Relaxed structures: TiSe5

Biaxial strain was applied to TiSe5 in the (010) plane. Positive strain is tensile. The atoms and the rest of the lattice relaxed, so that the only stress is the imposed one.

TiSe5 (Cmcm), relaxed in rev-vdW-DF2 (VASP):
{"group": "Cmcm", "cell": {"a": 3.572, "b": 13.366, "c": 12.172}, "sites": [["Se", "4c", 0, 0.1716, 0.25], ["Se", "8f", 0, 0.286, 0.5641], ["Se", "8f", 0, 0.4306, 0.1526], ["Ti", "4c", 0, 0.1827, 0.75]]}

TiSe5 (Cmcm), relaxed in r2SCAN+rVV10 (VASP):
{"group": "Cmcm", "cell": {"a": 3.569, "b": 13.463, "c": 12.17}, "sites": [["Se", "4c", 0, 0.1756, 0.25], ["Se", "8f", 0, 0.2838, 0.5634], ["Se", "8f", 0, 0.4321, 0.1541], ["Ti", "4c", 0, 0.1812, 0.75]]}

TiSe5 (Cmcm), -1.2% biaxial strain in the (010) plane, relaxed in r2SCAN+D3(BJ) (VASP):
{"group": "Cmcm", "cell": {"a": 3.52, "b": 13.457, "c": 11.988}, "sites": [["Se", "4c", 0, 0.1743, 0.25], ["Se", "8f", 0, 0.2846, 0.5639], ["Se", "8f", 0, 0.4327, 0.1527], ["Ti", "4c", 0, 0.1812, 0.75]]}

TiSe5 (Cmcm), -1.2% biaxial strain in the (010) plane, relaxed in rev-vdW-DF2 (VASP):
{"group": "Cmcm", "cell": {"a": 3.529, "b": 13.427, "c": 12.026}, "sites": [["Se", "4c", 0, 0.1704, 0.25], ["Se", "8f", 0, 0.2868, 0.5644], ["Se", "8f", 0, 0.4303, 0.1513], ["Ti", "4c", 0, 0.1832, 0.75]]}

TiSe5 (Cmcm), +1.2% biaxial strain in the (010) plane, relaxed in r2SCAN+D3(BJ) (VASP):
{"group": "Cmcm", "cell": {"a": 3.605, "b": 13.345, "c": 12.279}, "sites": [["Se", "4c", 0, 0.1764, 0.25], ["Se", "8f", 0, 0.2832, 0.5629], ["Se", "8f", 0, 0.4331, 0.1552], ["Ti", "4c", 0, 0.1806, 0.75]]}

TiSe5 (Cmcm), +1.2% biaxial strain in the (010) plane, relaxed in rev-vdW-DF2 (VASP):
{"group": "Cmcm", "cell": {"a": 3.615, "b": 13.307, "c": 12.318}, "sites": [["Se", "4c", 0, 0.1726, 0.25], ["Se", "8f", 0, 0.2853, 0.5638], ["Se", "8f", 0, 0.4309, 0.1538], ["Ti", "4c", 0, 0.1822, 0.75]]}

TiSe5 (Cmcm), +2.4% biaxial strain in the (010) plane, relaxed in r2SCAN+D3(BJ) (VASP):
{"group": "Cmcm", "cell": {"a": 3.648, "b": 13.29, "c": 12.424}, "sites": [["Se", "4c", 0, 0.1774, 0.25], ["Se", "8f", 0, 0.2826, 0.5623], ["Se", "8f", 0, 0.4333, 0.1564], ["Ti", "4c", 0, 0.1804, 0.75]]}

TiSe5 (Cmcm), +2.4% biaxial strain in the (010) plane, relaxed in rev-vdW-DF2 (VASP):
{"group": "Cmcm", "cell": {"a": 3.658, "b": 13.248, "c": 12.464}, "sites": [["Se", "4c", 0, 0.1736, 0.25], ["Se", "8f", 0, 0.2846, 0.5634], ["Se", "8f", 0, 0.4313, 0.1551], ["Ti", "4c", 0, 0.1819, 0.75]]}

TiSe5 (Cmcm), +2.4% biaxial strain in the (010) plane, relaxed in r2SCAN+rVV10 (VASP):
{"group": "Cmcm", "cell": {"a": 3.655, "b": 13.349, "c": 12.463}, "sites": [["Se", "4c", 0, 0.1772, 0.25], ["Se", "8f", 0, 0.2826, 0.5622], ["Se", "8f", 0, 0.4324, 0.1566], ["Ti", "4c", 0, 0.181, 0.75]]}

TiSe5 (Cmcm), +2.4% biaxial strain in the (010) plane, other dimensions held, relaxed in r2SCAN+D3(BJ) (VASP):
{"group": "Cmcm", "cell": {"a": 3.648, "b": 13.401, "c": 12.424}, "sites": [["Se", "4c", 0, 0.1782, 0.25], ["Se", "8f", 0, 0.2822, 0.5624], ["Se", "8f", 0, 0.4324, 0.1564], ["Ti", "4c", 0, 0.1805, 0.75]]}

TiSe5 (Cmcm), +2.4% biaxial strain in the (010) plane, other dimensions held, relaxed in rev-vdW-DF2 (VASP):
{"group": "Cmcm", "cell": {"a": 3.658, "b": 13.367, "c": 12.464}, "sites": [["Se", "4c", 0, 0.1744, 0.25], ["Se", "8f", 0, 0.2842, 0.5635], ["Se", "8f", 0, 0.4302, 0.1551], ["Ti", "4c", 0, 0.1821, 0.75]]}
